Relaxed structures: amorphous SiO2/HfO2 with an oxide layer of 50% Ga and 50% Pr

Each slab has the added oxide between SiO2 below and HfO2 above. Learned potentials melted, quenched and relaxed it. DFT then relaxed only its middle, for up to 12 steps.

A slab (Ga4Hf24O108Pr4Si24), relaxed in r2SCAN:
164
Lattice="10.5 0 0 0 10.5 0 0 0 30" pbc="T T F"
O 4.485 0.013 5.266
O 4.401 7.62 5.329
O 4.502 2.638 5.813
O 2.312 8.982 5.907
Si 3.951 9.093 5.865
O 3.802 5.15 6.008
Si 5.057 1.201 6.263
O 6.688 1.162 6.428
O 2.048 3.235 6.641
Si 4.222 6.594 6.61
Si 3.596 3.694 6.657
O 0.42 6.954 7.043
Si 1.615 8.083 7.116
O 8.996 0.065 7.315
O 10.227 4.294 7.266
O 4.698 9.013 7.329
O 5.656 6.439 7.352
O 8.428 6.353 7.542
O 2.917 7.122 7.524
Si 7.608 0.792 7.744
Si 0.862 3.185 7.741
O 4.47 0.941 7.781
Si 9.959 5.845 7.782
O 0.477 1.61 7.924
O 0.916 9.347 7.917
Si 10.395 0.1 8.178
O 4.059 3.789 8.204
Si 6.963 6.134 8.244
O 6.933 4.547 8.535
Si 5.059 10.08 8.477
O 8.03 2.126 8.616
O 6.671 10.283 8.643
O 1.39 3.783 9.168
O 10.214 5.883 9.414
Si 7.594 3.416 9.484
Si 3.022 3.588 9.496
O 6.966 7.147 9.516
O 10.306 0.089 9.819
O 4.208 9.829 9.821
O 3.807 7.348 10.13
O 9.336 8.344 10.165
O 3.091 2.151 10.273
O 8.909 3.857 10.295
O 1.704 8.824 10.442
O 3.591 4.706 10.489
O 6.473 3.111 10.607
Si 8.003 7.579 10.682
Si 3.33 8.805 10.734
Si 0.132 9.239 10.662
Si 9.669 5.201 10.818
O 6.308 0.601 11.236
Si 3.825 6.156 11.171
O 8.511 6.244 11.43
O 7.103 8.489 11.745
Si 6.128 2.124 11.801
Si 3.096 1.938 11.902
O 0.118 4.916 12.054
O 5.084 5.874 12.16
Si 7.092 10.066 12.217
O 4.62 2.534 12.307
O 2.66 6.115 12.31
O 3.772 8.729 12.283
O 0.057 9.16 12.279
O 8.588 0.057 12.483
O 2.734 0.539 12.503
O 2.297 3.163 12.614
O 6.983 2.167 13.172
Hf 3.737 4.547 13.26
Si 9.787 9.977 13.518
O 6.229 10.165 13.618
Pr 0.991 6.95 13.707
Ga 2.972 9.591 13.784
Pr 0.33 3.276 13.909
Pr 5.899 7.248 14.045
O 10.328 0.848 14.198
Si 6.484 1.149 14.387
O 1.34 9.041 14.379
O 5.226 4.747 14.511
O 9.022 8.885 14.475
O 2.36 5.005 14.688
O 10.055 5.387 14.8
O 3.817 7.66 14.799
O 5.247 1.854 15.084
O 1.931 2.048 15.178
O 7.699 0.815 15.386
O 3.715 10.164 15.427
O 7.986 3.769 15.476
O 7.503 6.186 15.568
Si 8.788 5.175 15.754
Ga 0.627 0.958 16.058
Hf 3.569 1.502 16.191
O 6.203 8.781 16.189
Hf 6.141 4.608 16.313
Hf 8.191 9.288 16.326
Hf 3.019 5.257 16.601
O 9.937 2.392 16.661
O 4.919 6.195 16.669
Hf 4.226 8.362 16.668
Ga 8.123 1.961 16.815
O 10.269 9.997 16.796
O 4.264 3.604 16.936
O 9.244 5.168 17.327
O 6.737 2.945 17.502
O 1.572 4.362 17.494
O 1.867 1.368 17.632
O 2.631 6.967 17.58
O 8.054 0.255 17.806
O 8.525 7.993 17.805
O 2.907 9.482 17.892
O 4.524 1.043 17.975
Hf 0.087 3.513 18.376
O 6.67 5.419 18.566
O 4.849 7.951 18.731
Hf 5.165 2.774 18.78
Hf 10.147 10.282 18.813
Hf 8.44 6.35 18.902
Ga 2.897 0.553 19.044
O 9.784 1.759 19.346
Hf 2.632 8.107 19.294
Pr 6.582 9.768 19.441
O 0.69 8.429 19.644
O 4.229 4.421 19.717
O 9.721 4.843 19.686
Hf 5.279 6.264 19.829
O 6.402 1.75 19.939
O 1.293 3.207 20.03
O 8.881 9.61 20.121
O 1.273 0.349 20.191
O 3.848 1.881 20.326
O 6.894 7.494 20.296
O 3.55 9.751 20.433
O 9.205 6.923 20.81
O 3.436 6.986 20.888
Hf 0.188 1.798 21.222
Hf 2.895 3.542 21.206
Hf 10.31 5.286 21.622
O 6.06 5.584 21.635
Hf 10.155 8.71 21.571
Hf 5.55 1.771 21.756
O 6.368 10.187 21.759
O 1.823 5.057 21.903
Hf 2.726 10.466 22.138
O 9.916 3.391 22.185
Hf 7.589 7.009 22.22
O 9.875 0.223 22.281
O 1.974 1.894 22.311
O 4.608 3.518 22.413
O 1.441 9.021 22.442
O 7.396 2.098 22.476
O 0.354 6.932 22.69
Hf 2.446 7.09 22.694
O 8.531 8.688 22.837
O 8.652 5.431 22.926
O 4.443 0.709 22.962
Hf 8.164 0.347 23.396
Hf 5.25 5.231 23.436
O 3.563 8.822 23.394
Hf 5.482 9.274 23.376
O 6.048 7.302 23.546
Hf 8.289 3.474 23.611
O 3.496 5.963 23.938
O 6.634 4.232 24.41
O 8.887 1.818 24.515
O 6.722 10.155 24.566

A slab (Ga4Hf24O108Pr4Si24), relaxed in r2SCAN:
164
Lattice="10.5 0 0 0 10.5 0 0 0 29" pbc="T T F"
O 0.985 2.749 5.207
O 1.237 5.369 5.333
O 4.037 5.784 5.405
O 2.121 0.061 5.581
O 10.129 0.573 5.582
O 2.299 7.861 5.559
O 9.185 4.072 5.789
Si 1.067 1.28 5.916
Si 0.334 4.105 5.904
O 6.572 4.59 5.892
Si 2.515 6.272 5.881
O 8.583 8.67 5.886
O 7.373 2.01 5.969
O 6.233 7.219 5.952
Si 5.492 5.781 6.218
Si 7.741 3.559 6.42
O 6.373 9.893 6.426
Si 1.964 9.177 6.456
Si 9.562 9.841 6.494
Si 7.108 8.425 6.585
Si 7.122 0.737 6.984
O 0.416 9.106 7.006
O 8.574 0.166 7.511
O 1.441 1.63 7.485
O 0.587 4.054 7.505
O 2.531 6.176 7.499
O 5.068 5.57 7.779
O 2.905 9.26 7.782
O 3.155 3.699 8.049
O 7.752 3.458 8.076
O 7.347 8.009 8.145
O 6.284 1.317 8.24
Si 1.657 3.068 8.221
Si 3.575 5.255 8.333
Si 7.085 2.449 9.125
Si 2.563 9.353 9.416
O 9.452 7.359 9.511
Si 7.819 7.487 9.584
O 1.15 2.881 9.744
O 3.806 5.521 9.909
O 2.955 0.323 10.04
O 8.122 1.596 10.01
O 3.589 8.238 9.993
O 1.044 8.919 10.007
O 6.443 3.56 10.09
O 7.005 6.161 10.068
O 1.62 6.507 10.258
Si 0.316 7.455 10.416
O 7.347 8.618 10.648
Si 3.182 6.804 10.672
Si 7.012 4.822 10.985
Si 0.797 2.781 11.317
O 4.701 2.009 11.39
Si 3.376 1.035 11.469
O 8.55 4.764 11.516
Si 8.399 1.51 11.593
O 9.963 1.934 11.757
O 10.261 6.846 11.843
O 0.582 4.256 11.935
O 2.134 2.05 11.97
O 8.212 0.009 12.151
O 5.945 4.533 12.213
O 3.694 6.994 12.178
Si 7.445 9.096 12.159
O 7.24 2.3 12.407
Si 5.686 2.877 12.436
Si 9.87 5.317 12.352
O 3.613 10.383 12.562
Ga 3.912 8.631 12.963
O 5.985 8.95 13.076
O 8.243 8.183 13.23
O 5.034 2.716 13.883
O 9.599 5.236 13.915
O 2.568 8.396 14.22
Si 7.102 8.392 14.417
O 2.043 5.175 14.473
Pr 2.447 2.867 14.624
O 1.321 0.885 14.728
O 6.619 7.056 15.053
O 7.412 9.742 15.226
Ga 0.266 5.077 15.317
Ga 2.313 6.824 15.274
Ga 2.159 9.891 15.351
Pr 5.411 5.174 15.633
Pr 9.547 0.626 15.831
Pr 5.636 0.997 15.808
O 0.471 3.366 15.976
O 3.915 6.809 16.144
O 7.553 2.188 16.176
O 4.096 3.013 16.178
O 0.658 6.684 16.157
O 0.698 9.41 16.322
O 3.757 9.816 16.267
O 5.858 4.327 17.712
Hf 4.196 8.284 17.736
O 5.94 9.612 17.734
O 9.044 9.603 17.722
O 9.23 4.25 17.848
O 5.897 7.044 17.842
Hf 0.297 8.157 17.826
O 9.522 1.706 17.867
O 2.23 1.84 17.918
O 2.298 4.473 17.854
O 9.069 7.032 17.886
O 5.634 1.779 18.001
Hf 7.587 3.027 18.07
Hf 0.571 3.229 18.131
O 2.274 7.585 18.058
Hf 3.929 3.133 18.215
Hf 7.495 8.358 18.307
O 0.633 9.812 19.191
O 3.859 9.837 19.18
Hf 5.701 0.368 19.412
Hf 9.315 0.399 19.4
Hf 2.226 0.531 19.45
Hf 9.236 5.648 19.405
Hf 5.788 5.693 19.41
Hf 2.287 5.901 19.358
O 7.484 4.54 19.632
O 0.534 4.616 19.61
O 4.056 4.61 19.617
O 7.596 1.796 19.728
O 0.439 7.094 19.778
O 4.104 7.123 19.764
O 7.505 9.779 19.755
O 0.506 1.845 19.886
O 3.981 1.818 19.895
O 7.492 7.087 19.903
O 2.26 0.692 21.51
O 5.769 0.696 21.507
O 9.27 0.695 21.503
O 2.257 5.944 21.511
O 5.767 5.949 21.507
O 9.264 5.948 21.514
O 2.262 3.216 21.709
O 5.765 3.22 21.7
O 9.263 3.223 21.701
O 2.272 8.469 21.706
O 5.772 8.472 21.698
O 9.275 8.47 21.706
Hf 0.511 2.102 21.993
Hf 4.015 2.104 21.995
Hf 7.516 2.104 21.989
Hf 0.521 7.353 22
Hf 4.021 7.355 21.993
Hf 7.521 7.355 21.994
Hf 2.263 4.687 23.095
Hf 5.766 4.689 23.089
Hf 9.264 4.688 23.095
Hf 2.272 9.938 23.095
Hf 5.774 9.937 23.09
Hf 9.274 9.94 23.09
O 0.516 0.727 23.464
O 4.018 0.729 23.463
O 7.525 0.729 23.458
O 0.509 3.536 23.521
O 4.017 3.54 23.52
O 7.513 3.538 23.517
O 0.515 5.977 23.472
O 4.014 5.979 23.461
O 7.512 5.981 23.467
O 0.526 8.785 23.527
O 4.027 8.788 23.521
O 7.521 8.788 23.519

A slab (Ga4Hf24O108Pr4Si24), relaxed in r2SCAN:
164
Lattice="10.5 0 0 0 10.5 0 0 0 29" pbc="T T F"
O 5.09 1.649 5.307
O 2.459 2.173 5.323
O 3.092 10.142 5.29
O 7.808 2.2 5.572
O 2.63 7.328 5.597
Si 3.602 1.123 5.792
O 6.095 4.151 5.834
O 10.441 2.784 5.887
Si 6.279 2.517 6.024
O 2.141 4.635 5.98
O 0.182 6.115 6.042
O 9.418 0.23 6.05
Si 3.26 8.761 6.14
Si 1.507 3.139 6.219
Si 9.194 1.832 6.348
Si 1.749 6.162 6.373
O 4.846 8.746 6.363
O 8.343 5.433 6.479
O 9.32 8.074 6.607
Si 6.777 5.261 6.824
O 6.265 6.781 6.779
O 7.219 9.412 6.902
Si 9.443 6.507 6.978
Si 8.832 9.543 7.003
Si 6.088 8.315 7.269
O 3.617 1.126 7.423
O 6.202 2.205 7.623
O 2.619 8.9 7.618
O 1.699 2.822 7.814
O 8.988 1.961 7.973
O 1.749 6.509 7.98
O 6.53 4.688 8.324
Si 3.077 2.262 8.45
O 9.324 9.931 8.502
O 4.138 3.494 8.55
O 9.465 6.393 8.61
Si 5.746 3.326 8.701
Si 2.61 7.685 8.692
O 5.972 8.357 8.902
O 3.969 6.852 9.006
Si 9.199 0.879 9.185
O 2.866 1.76 9.981
Si 5.134 7.424 9.961
O 1.817 8.18 9.969
O 0.038 0.896 10.103
Si 9.649 5.932 10.12
O 7.943 0.946 10.24
O 0.383 4.926 10.222
O 6.165 3.475 10.332
O 8.291 5.247 10.645
O 5.922 6.215 10.721
O 9.987 7.299 10.997
O 4.647 8.496 11.035
Si 6.788 4.844 11.082
Si 0.996 7.877 11.321
Si 2.675 2.228 11.537
Si 0.333 0.354 11.617
Si 8.169 1.314 11.822
O 2.593 3.801 11.798
Ga 1.286 5.025 11.759
O 0.885 9.372 11.941
O 8.635 2.802 12.052
O 1.361 1.459 12.181
O 1.764 6.781 12.237
O 9.387 0.349 12.382
O 3.921 1.668 12.414
Pr 6.153 9.071 12.479
O 6.876 0.85 12.696
O 6.89 4.726 12.734
O 0.05 4.835 13.146
Hf 8.865 3.942 13.678
O 5.149 7.403 13.679
O 4.075 10.028 13.78
Si 3.876 1.162 13.958
Ga 3.817 8.36 14.493
Ga 6.754 1.175 14.579
O 2.569 1.645 14.772
O 5.088 1.833 14.809
Pr 5.849 5.513 14.772
O 6.735 9.796 14.89
O 7.881 2.521 14.983
O 10.371 3.103 15.121
Pr 1.299 5.287 15.095
O 8.333 5.092 15.226
O 2.284 7.647 15.196
O 0.66 9.866 15.218
O 3.684 4.833 15.273
Hf 0.762 1.345 15.599
O 10.355 7.241 15.632
Si 0.943 8.426 15.829
O 7.148 7.347 15.948
Si 6.295 8.722 16.049
O 4.704 8.338 16.128
Hf 8.783 3.296 16.841
O 9.668 1.255 16.869
Pr 3.552 3.224 17.035
O 10.162 4.965 17.008
Hf 8.854 6.574 16.971
O 1.668 1.773 17.31
O 1.475 8.516 17.395
O 6.678 9.439 17.448
O 2.098 5.277 17.482
O 7.362 1.801 17.639
O 7.596 4.936 17.604
O 9.246 8.629 17.62
O 4.461 1.165 17.666
Hf 3.21 7.018 17.742
Hf 8.491 0.001 17.933
O 4.83 6.008 17.961
O 4.062 8.604 18.622
O 9.936 3.226 18.712
Ga 3.581 10.436 18.667
O 4.937 3.507 18.817
Hf 0.671 4.991 18.916
O 9.932 6.666 18.923
Hf 0.702 1.716 19.129
Hf 5.954 1.783 19.139
Hf 6.264 5.07 19.125
Hf 0.339 8.505 19.116
O 10.029 10.465 19.246
Hf 5.955 8.824 19.286
O 1.994 6.972 19.484
O 2.005 10.47 19.546
O 1.901 3.384 19.578
O 6.965 7.025 19.57
O 7.383 10.392 19.637
O 7.242 3.389 19.75
O 4.952 0.055 19.874
O 0.825 1.698 21.263
O 6.074 1.693 21.275
O 0.82 5.193 21.264
O 6.07 5.188 21.277
O 0.822 8.695 21.265
O 6.071 8.684 21.277
O 3.354 1.692 21.459
O 8.602 1.69 21.469
O 3.35 5.197 21.461
O 8.597 5.188 21.477
O 3.351 8.695 21.461
O 8.6 8.69 21.472
Hf 2.236 3.444 21.743
Hf 2.235 6.945 21.745
Hf 2.237 10.445 21.745
Hf 7.485 3.438 21.764
Hf 7.485 6.939 21.763
Hf 7.489 10.44 21.759
Hf 4.82 1.691 22.856
Hf 10.078 1.691 22.854
Hf 4.819 5.192 22.858
Hf 10.077 5.189 22.856
Hf 4.819 8.691 22.858
Hf 10.075 8.691 22.855
O 0.873 3.444 23.221
O 6.115 3.438 23.236
O 0.871 6.942 23.222
O 6.116 6.936 23.236
O 0.871 10.446 23.22
O 6.115 10.44 23.226
O 3.673 3.443 23.272
O 8.93 3.438 23.289
O 3.673 6.945 23.277
O 8.931 6.942 23.285
O 3.672 10.443 23.28
O 8.929 10.442 23.285

A slab (Ga4Hf24O108Pr4Si24), relaxed in r2SCAN:
164
Lattice="10.5 0 0 0 10.5 0 0 0 29" pbc="T T F"
O 4.387 8.602 5.21
O 2.157 7.042 5.35
O 7.006 9.18 5.375
O 1.742 9.541 5.428
O 4.971 0.527 5.62
O 9.665 8.575 5.638
Si 2.89 8.423 5.785
Si 5.517 9.542 5.927
O 10.315 5.756 6.03
O 5.868 2.868 6.065
O 2.182 4.626 6.09
O 7.888 6.806 6.134
O 10.125 0.453 6.158
O 8.047 4.34 6.234
Si 8.16 8.385 6.209
Si 0.329 9.527 6.248
Si 1.388 6 6.327
O 3.144 2.26 6.373
Si 4.702 1.822 6.531
O 0.4 2.81 6.548
Si 8.85 5.644 6.698
Si 1.938 3.24 6.853
Si 7.188 3.207 6.956
Si 9.874 1.693 7.13
O 8.286 2.009 7.112
O 3.113 8.473 7.402
O 5.635 9.435 7.54
O 8.072 8.752 7.803
O 0.643 9.047 7.785
O 1.496 6.551 7.859
O 4.987 1.571 8.124
O 8.966 5.626 8.322
Si 1.843 8.073 8.327
O 1.97 3.516 8.437
O 6.578 3.609 8.426
O 10.328 1.296 8.614
Si 6.776 9.222 8.667
Si 5.402 2.779 9.154
O 6.888 0.117 9.43
O 4.266 3.832 9.542
Si 2.76 3.203 9.834
O 6.422 8.086 9.769
O 2.111 8.441 9.839
Si 9.151 5.885 9.89
Si 9.766 0.949 10.059
O 9.852 7.323 10.053
O 9.454 9.882 10.186
O 2.92 1.688 10.292
O 8.467 1.802 10.515
O 5.966 2.284 10.623
O 7.657 5.892 10.594
Si 7.038 1.04 10.725
O 9.965 4.863 10.87
O 2.2 4.259 10.958
O 0.406 1.339 11.124
Si 7.007 7.324 11.061
Si 9.637 8.556 11.084
Pr 2.482 10.07 11.332
O 8.179 8.194 11.788
O 3.296 6.61 12.04
O 6.835 0.289 12.091
O 5.876 6.791 12.095
O 4.361 9.032 12.102
Si 2.733 5.104 12.234
O 0.294 8.739 12.16
Si 10.338 4.777 12.447
Si 4.489 7.559 12.649
Si 0.12 1.689 12.691
Pr 6.032 4.143 12.745
O 10.26 3.25 12.898
O 3.86 4.277 13.026
O 1.254 5.434 12.953
O 9.475 0.795 13.313
O 1.57 1.256 13.288
O 9.308 5.719 13.351
Ga 7.686 0.646 13.633
O 7.114 2.392 14.031
O 2.245 9.011 14.104
Pr 0.35 7.659 14.24
O 4.597 7.395 14.278
O 6.969 5.249 14.56
Si 8.507 5.641 14.835
Hf 1.615 0.303 15.013
O 7.388 10.036 15.026
O 10.451 9.724 15.442
O 9.109 4.358 15.612
O 8.868 6.995 15.648
Hf 3.484 8.392 15.566
O 3.556 10.42 15.734
Hf 7.668 3.067 15.85
O 5.599 3.504 16.028
O 1.907 7.174 15.974
O 1.613 1.817 16.193
O 8.773 1.431 16.416
Hf 8.673 9.898 16.455
Ga 5.432 5.096 16.829
Pr 4.675 1.496 17.119
O 7.444 8.543 17.513
O 7.023 5.529 17.68
O 3.33 8.43 17.671
O 3.308 3.241 17.819
O 10.423 6.03 17.818
O 10.287 8.516 17.753
O 7.285 2.784 17.906
O 4.183 5.773 17.881
O 10.358 3.292 17.973
Hf 8.611 6.947 17.99
Hf 1.548 7.301 17.98
Hf 1.595 2.129 18.111
Ga 8.993 1.885 18.367
O 2.936 0.678 18.606
O 5.473 0.027 18.678
O 8.394 0.074 18.687
O 0.168 0.887 18.84
Ga 6.895 9.392 19.229
Hf 3.469 4.505 19.315
O 1.859 5.818 19.344
Hf 3.764 9.511 19.312
Hf 7.179 4.217 19.363
Hf 0.032 4.673 19.375
Hf 10.236 9.594 19.449
O 8.68 5.612 19.576
O 1.652 8.614 19.718
O 5.28 3.623 19.793
O 8.656 8.294 19.835
O 8.784 3.048 19.923
O 1.736 3.313 19.876
O 5.375 8.346 19.899
O 0.004 4.385 21.509
O 3.505 4.386 21.51
O 7.007 4.382 21.509
O 0.013 9.636 21.505
O 3.512 9.631 21.505
O 7.006 9.634 21.508
O 0.005 1.86 21.703
O 3.508 1.857 21.696
O 7.003 1.857 21.7
O 0.002 7.108 21.703
O 3.506 7.106 21.706
O 7.01 7.104 21.697
Hf 1.756 2.975 21.989
Hf 5.255 2.977 21.991
Hf 8.754 2.974 21.991
Hf 1.755 8.222 21.988
Hf 5.258 8.223 21.989
Hf 8.755 8.224 21.988
Hf 0.007 0.387 23.089
Hf 3.508 0.387 23.087
Hf 7.005 0.389 23.091
Hf 0.001 5.637 23.094
Hf 3.503 5.636 23.096
Hf 7.006 5.638 23.093
O 1.76 1.533 23.512
O 5.253 1.538 23.519
O 8.754 1.537 23.518
O 1.753 4.341 23.465
O 5.252 4.344 23.466
O 8.753 4.344 23.464
O 1.749 6.783 23.518
O 5.258 6.786 23.517
O 8.752 6.789 23.523
O 1.76 9.591 23.46
O 5.259 9.594 23.462
O 8.759 9.597 23.456

A slab (Ga4Hf24O108Pr4Si24), relaxed in r2SCAN:
164
Lattice="10.5 0 0 0 10.5 0 0 0 29" pbc="T T F"
O 1.002 2.716 5.306
O 2.278 7.878 5.327
O 2.104 0.169 5.368
O 9.487 4.816 5.423
O 1.642 5.239 5.434
O 3.65 2.209 5.571
O 10.461 9.365 5.63
Si 0.465 4.179 5.848
Si 2.14 1.703 5.92
Si 1.547 9.244 5.909
O 4.192 6.049 6.013
Si 2.596 6.413 6.032
O 9.032 7.354 6.013
O 7.857 9.764 5.976
O 6.905 5.936 6.071
O 5.622 3.816 6.17
O 6.033 1.217 6.343
Si 8.516 5.862 6.284
Si 9.152 8.893 6.442
Si 4.952 2.414 6.518
Si 5.515 5.344 6.686
Si 6.982 0.121 7.045
O 0.287 3.91 7.438
O 1.738 9.137 7.513
O 2.01 1.713 7.556
O 2.138 6.531 7.587
O 8.753 5.523 7.848
O 6.092 9.52 7.875
O 8.085 0.843 8.028
O 4.447 2.524 8.069
O 9.304 9.105 8.077
O 5.449 5.414 8.321
O 3.814 0.083 8.436
Si 2.284 7.912 8.41
Si 9.769 4.477 8.538
Si 3.244 1.565 8.599
O 3.886 8.082 8.658
Si 4.805 9.402 8.846
Si 8.808 10.277 9.076
O 0.209 5.491 9.409
O 8.985 3.538 9.605
O 10.046 0.472 9.87
Si 5.732 5.748 9.87
O 1.637 7.754 9.878
O 6.375 7.235 9.987
O 2.82 1.99 10.05
O 7.802 9.586 10.121
O 5.233 9.431 10.436
O 6.781 4.708 10.451
Si 0.691 6.512 10.526
O 4.304 5.546 10.656
Si 6.697 8.614 10.815
Si 8.1 3.94 10.969
Si 10.41 0.691 11.433
O 10.153 7.253 11.439
O 1.74 5.656 11.451
Si 2.5 2.123 11.619
O 7.434 2.58 11.625
O 0.868 1.991 11.7
Si 3.24 5.177 11.836
Pr 2.995 8.964 12.048
O 3.114 3.552 12.139
O 8.924 4.708 12.081
O 0.666 9.908 12.091
O 9.08 0.726 12.31
O 7.006 8.368 12.327
O 3.204 0.878 12.372
Si 7.905 1.685 12.878
O 3.591 6.088 13.098
O 6.776 0.75 13.547
Pr 9.782 6.332 13.46
O 4.601 8.821 13.605
Si 0.344 9.384 13.698
O 1.591 8.361 13.754
O 9.411 8.687 13.991
O 8.638 2.525 14.072
Ga 4.555 7.103 14.238
Pr 4.527 1.311 14.326
O 6.229 6.472 14.535
Pr 7.007 9.027 14.511
O 0.517 0.209 14.63
Ga 9.992 1.646 14.93
O 6.047 3.117 15.143
O 2.49 4.637 15.486
O 0.467 6.697 15.542
O 2.805 2.001 15.555
Hf 6.822 4.968 15.693
O 8.496 6.083 15.667
O 0.348 3.05 15.777
O 5.227 10.302 15.874
Ga 2.16 6.356 15.96
O 3.893 7.013 15.958
O 8.675 0.781 16.084
Ga 7.268 2.062 16.064
Si 2.005 3.243 16.089
O 8.212 3.6 16.651
Hf 9.649 6.904 17.062
O 8.386 8.594 17.162
O 6.027 5.391 17.453
O 6.36 1.39 17.575
O 0.396 8.627 17.621
Hf 9.617 10.176 17.591
O 1.932 3.347 17.747
O 5.888 8.385 17.711
Hf 9.945 3.38 17.762
O 2.245 6.704 17.817
Hf 4.878 10.273 17.831
O 0.113 1.43 17.915
O 0.019 5.227 17.877
Hf 4.419 6.824 18.011
O 3.329 0.882 18.409
O 3.613 8.671 18.654
O 8.33 6.577 18.817
O 3.749 5.29 19.117
Hf 7.29 8.382 19.072
O 8.441 10.327 19.144
Hf 1.715 1.561 19.19
O 8.445 3.265 19.162
Hf 7.013 4.984 19.25
Hf 1.815 5.09 19.173
Hf 1.715 8.429 19.162
Hf 7.201 1.627 19.352
O 5.929 6.768 19.727
O 0.882 10.242 19.7
O 5.937 10.315 19.662
O 0.706 3.329 19.778
O 5.979 3.258 19.756
O 0.802 6.783 19.837
O 1.888 1.528 21.385
O 7.135 1.524 21.373
O 1.891 5.026 21.392
O 7.138 5.031 21.376
O 1.889 8.521 21.385
O 7.137 8.523 21.38
O 4.609 1.516 21.573
O 9.864 1.526 21.575
O 4.614 5.019 21.582
O 9.865 5.023 21.579
O 4.612 8.517 21.579
O 9.863 8.524 21.573
Hf 0.482 3.275 21.874
Hf 5.725 3.268 21.857
Hf 0.483 6.774 21.87
Hf 5.731 6.769 21.867
Hf 0.48 10.274 21.865
Hf 5.726 10.269 21.862
Hf 3.144 1.516 22.97
Hf 8.391 1.523 22.959
Hf 3.147 5.016 22.975
Hf 8.392 5.023 22.962
Hf 3.144 8.515 22.971
Hf 8.395 8.524 22.962
O 1.852 3.268 23.349
O 7.1 3.276 23.325
O 1.852 6.775 23.347
O 7.102 6.774 23.341
O 1.853 10.273 23.336
O 7.1 10.279 23.331
O 4.296 3.263 23.392
O 9.54 3.272 23.395
O 4.296 6.765 23.398
O 9.541 6.775 23.388
O 4.295 10.266 23.395
O 9.541 10.274 23.388

A slab (Ga4Hf24O108Pr4Si24), relaxed in r2SCAN:
164
Lattice="10.5 0 0 0 10.5 0 0 0 29" pbc="T T F"
O 3.56 4.599 5.168
O 1.228 3.155 5.371
O 6.222 5.467 5.423
O 5.62 2.829 5.495
O 1.014 5.761 5.521
O 0.452 0.403 5.766
Si 5.069 4.354 5.815
Si 2.032 4.522 5.82
O 8.871 6.285 5.836
O 6.392 0.08 5.879
O 6.923 8.059 5.944
O 0.21 8.219 6.026
Si 7.275 6.494 6.177
Si 0.953 1.858 6.332
Si 10.4 6.647 6.322
Si 6.131 1.59 6.447
Si 10.399 9.663 6.699
Si 7.186 9.444 6.758
O 2.431 1.623 6.942
O 8.786 9.761 6.869
O 7.603 1.926 7.006
O 10.278 2.245 7.386
O 4.848 4.446 7.422
O 2.263 4.556 7.432
O 5.017 1.381 7.6
O 8.531 4.134 7.762
O 7.056 6.276 7.769
Si 8.781 2.547 7.893
O 0.083 6.417 7.933
Si 3.51 1.493 8.134
O 0.661 9.747 8.144
O 6.623 9.384 8.293
Si 3.548 4.322 8.391
Si 7.683 5.137 8.7
O 3.064 0.186 8.943
O 3.448 2.837 9.038
O 8.839 2.008 9.423
Si 10.054 6.76 9.428
Si 1.6 10.121 9.383
O 3.471 5.422 9.545
O 6.646 4.34 9.659
O 8.738 5.859 9.676
O 9.669 8.311 9.729
Si 6.015 9.373 9.811
O 4.618 8.542 9.88
O 2.037 8.765 10.145
O 0.712 0.759 10.157
O 5.836 0.37 10.296
Si 9.702 1.253 10.591
O 0.453 6.387 10.747
O 6.91 8.444 10.894
Si 3.429 8.521 10.987
O 8.838 10.41 10.98
Si 3.487 5.436 11.159
Si 9.593 9.009 11.21
Si 6.413 4.5 11.256
O 4.84 4.59 11.569
O 3.426 6.983 11.607
O 7.085 5.863 11.735
O 9.845 2.207 11.864
O 2.337 4.538 11.859
Si 7.197 7.42 12.093
O 8.922 7.625 12.111
O 0.342 9.174 12.14
Pr 5.145 1.212 12.222
O 7.04 3.308 12.166
Si 10.287 6.458 12.227
O 3.521 9.576 12.208
O 9.596 5.081 12.673
Ga 8.849 3.351 12.767
O 3.259 2.323 13.244
Si 2.568 3.796 13.302
O 6.173 10.257 13.411
O 0.735 6.774 13.48
O 6.482 7.438 13.525
Pr 1.754 9.068 13.948
O 1.182 3.667 14.134
O 3.575 4.692 14.232
O 8.867 3.675 14.586
Hf 5.522 9.018 14.702
Hf 10.481 5.207 14.811
O 3.701 7.876 14.765
Pr 6.814 5.304 14.985
O 8.893 6.489 15.11
O 5.747 2.792 15.443
Ga 3.383 6.169 15.37
O 1.763 0.305 15.585
O 4.625 0.043 15.725
O 8.121 1.338 15.676
Pr 3.344 2.115 15.675
O 10.37 8.976 15.671
O 1.616 5.881 15.944
O 7.004 8.755 15.947
Ga 9.305 2.688 16.242
O 4.952 5.726 16.247
Si 6.843 2.043 16.358
Hf 8.748 8.034 16.434
O 10.124 4.368 16.675
Hf 0.608 10.211 17.093
O 7.24 6.248 17.21
O 7.66 3.259 17.27
O 10.335 1.608 17.449
Ga 4.745 0.036 17.583
O 6.215 1.233 17.66
O 10.052 6.763 17.734
O 3.281 1.162 17.838
Hf 1.274 5.421 17.947
O 3.167 6.303 18.011
O 9.356 9.274 18.071
O 1.997 3.625 18.235
Hf 5.306 5.594 18.253
Hf 8.557 5.324 18.417
O 4.738 3.692 18.548
O 1.467 9.025 18.537
O 4.457 9.031 18.453
O 10.19 4.392 19.192
Hf 3.235 2.461 19.328
Hf 6.579 2.615 19.323
O 6.924 4.617 19.317
Hf 3.206 7.852 19.319
Hf 10.288 2.463 19.363
Hf 10.211 8.014 19.391
O 8.433 1.803 19.774
O 1.335 6.714 19.785
O 8.652 6.74 19.836
O 1.44 1.511 19.906
O 4.982 1.521 19.933
O 4.839 6.667 19.857
O 3.184 2.738 21.518
O 6.687 2.742 21.515
O 10.178 2.745 21.52
O 3.2 7.987 21.511
O 6.694 7.991 21.511
O 10.186 7.992 21.518
O 3.189 0.212 21.707
O 6.693 0.215 21.706
O 10.191 0.214 21.71
O 3.193 5.46 21.711
O 6.693 5.463 21.714
O 10.192 5.466 21.721
Hf 1.44 1.328 22.001
Hf 4.941 1.329 21.996
Hf 8.441 1.334 21.999
Hf 1.445 6.576 22.001
Hf 4.944 6.579 21.998
Hf 8.441 6.582 22.003
Hf 3.19 3.992 23.104
Hf 6.689 3.992 23.104
Hf 10.188 3.993 23.108
Hf 3.195 9.24 23.096
Hf 6.694 9.243 23.096
Hf 10.192 9.245 23.101
O 1.434 2.696 23.474
O 4.939 2.698 23.471
O 8.434 2.7 23.476
O 1.444 5.138 23.533
O 4.939 5.142 23.529
O 8.439 5.143 23.533
O 1.449 7.947 23.468
O 4.948 7.949 23.469
O 8.438 7.951 23.476
O 1.442 10.387 23.527
O 4.942 10.391 23.521
O 8.444 10.394 23.524
